Relaxed crystal structures

FeGeSi30 (P1), relaxed in r2SCAN:
{"group": "P1", "cell": {"a": 8.589, "b": 9.408, "c": 9.41, "alpha": 70.52, "beta": 68.58, "gamma": 68.6}, "sites": [["Fe", "1a", -0.0001, -0.0002, 0], ["Ge", "1a", 0.7508, 0.6888, 0.1863], ["Si", "1a", 0.0006, 0.2464, 0.2497], ["Si", "1a", 0.0024, 0.4961, 0.2509], ["Si", "1a", 0.2392, 0.8195, 0.0596], ["Si", "1a", 0.248, 0.0615, 0.5653], ["Si", "1a", 0.2476, 0.5604, 0.8144], ["Si", "1a", 0.2472, 0.8133, 0.3109], ["Si", "1a", 0.2478, 0.5639, 0.0627], ["Si", "1a", 0.249, 0.3091, 0.8139], ["Si", "1a", 0.2503, 0.0606, 0.314], ["Si", "1a", 0.2498, 0.3112, 0.5634], ["Si", "1a", 0.4957, 0.6248, 0.3765], ["Si", "1a", 0.4974, 0.6243, 0.6259], ["Si", "1a", 0.4969, 0.875, 0.8743], ["Si", "1a", 0.499, 0.3759, 0.1251], ["Si", "1a", 0.4992, 0.8746, 0.6237], ["Si", "1a", 0.4996, 0.1235, 0.876], ["Si", "1a", 0.5007, 0.1254, 0.1249], ["Si", "1a", 0.5001, 0.3739, 0.3757], ["Si", "1a", 0.7487, 0.4367, 0.6874], ["Si", "1a", 0.7483, 0.6857, 0.935], ["Si", "1a", 0.7502, 0.1857, 0.6905], ["Si", "1a", 0.7507, 0.9377, 0.4362], ["Si", "1a", 0.7506, 0.1861, 0.4395], ["Si", "1a", 0.7502, 0.434, 0.9374], ["Si", "1a", 0.7597, 0.9439, 0.1798], ["Si", "1a", 0.9992, 0.75, 0.5002], ["Si", "1a", 0.9987, 0.75, 0.7514], ["Si", "1a", 0.9993, 0.9986, 0.761], ["Si", "1a", 0.9995, 0.2391, 0.0003], ["Si", "1a", 0.9998, 0.4987, 0.5011]]}

La2FeB10 (Pbam), relaxed in r2SCAN:
{"group": "Pbam", "cell": {"a": 5.694, "b": 11.345, "c": 4.229}, "sites": [["La", "4g", 0.1989, 0.3645, 0], ["Fe", "2b", 0, 0, 0.5], ["B", "8i", 0.2023, 0.1127, 0.2033], ["B", "4h", 0.3714, 0.0409, 0.5], ["B", "4h", 0.0373, 0.1869, 0.5], ["B", "4h", 0.3455, 0.197, 0.5]]}

TiFeRuSi (F-43m), relaxed in r2SCAN:
{"group": "F-43m", "cell": {"a": 5.821}, "sites": [["Ti", "4a", 0, 0, 0], ["Si", "4b", 0.5, 0.5, 0.5], ["Fe", "4c", 0.25, 0.25, 0.25], ["Ru", "4d", 0.75, 0.75, 0.75]]}

MoFeGe (F-43m), relaxed in r2SCAN:
{"group": "F-43m", "cell": {"a": 5.581}, "sites": [["Mo", "4a", 0, 0, 0], ["Ge", "4b", 0.5, 0.5, 0.5], ["Fe", "4c", 0.25, 0.25, 0.25]]}

MoFeSi (F-43m), relaxed in r2SCAN:
{"group": "F-43m", "cell": {"a": 5.502}, "sites": [["Mo", "4a", 0, 0, 0], ["Si", "4b", 0.5, 0.5, 0.5], ["Fe", "4c", 0.25, 0.25, 0.25]]}

MoFeSn (F-43m), relaxed in r2SCAN:
{"group": "F-43m", "cell": {"a": 5.844}, "sites": [["Mo", "4a", 0, 0, 0], ["Sn", "4b", 0.5, 0.5, 0.5], ["Fe", "4c", 0.25, 0.25, 0.25]]}

Nb4FeOs3Sb4 (P-43m), relaxed in r2SCAN:
{"group": "P-43m", "cell": {"a": 6.138}, "sites": [["Fe", "1a", 0, 0, 0], ["Os", "3c", 0, 0.5, 0.5], ["Nb", "4e", 0.2467, 0.2467, 0.2467], ["Sb", "4e", 0.7572, 0.7572, 0.7572]]}

W2FeOsGe2 (P-4m2), relaxed in HSEsol:
{"group": "P-4m2", "cell": {"a": 4.004, "c": 5.772}, "sites": [["Fe", "1a", 0, 0, 0], ["Os", "1c", 0.5, 0.5, 0.5], ["W", "2g", 0, 0.5, 0.2354], ["Ge", "2g", 0, 0.5, 0.7651]]}

WMo2Fe3Ge3 (P3m1), relaxed in r2SCAN:
{"group": "P3m1", "cell": {"a": 3.948, "c": 9.671}, "sites": [["W", "1a", 0, 0, 0], ["Mo", "1c", "2/3", "1/3", 0.3339], ["Mo", "1b", "1/3", "2/3", 0.6665], ["Fe", "1a", 0, 0, 0.2502], ["Fe", "1c", "2/3", "1/3", 0.5836], ["Fe", "1b", "1/3", "2/3", 0.9165], ["Ge", "1a", 0, 0, 0.5004], ["Ge", "1c", "2/3", "1/3", 0.8336], ["Ge", "1b", "1/3", "2/3", 0.1664]]}
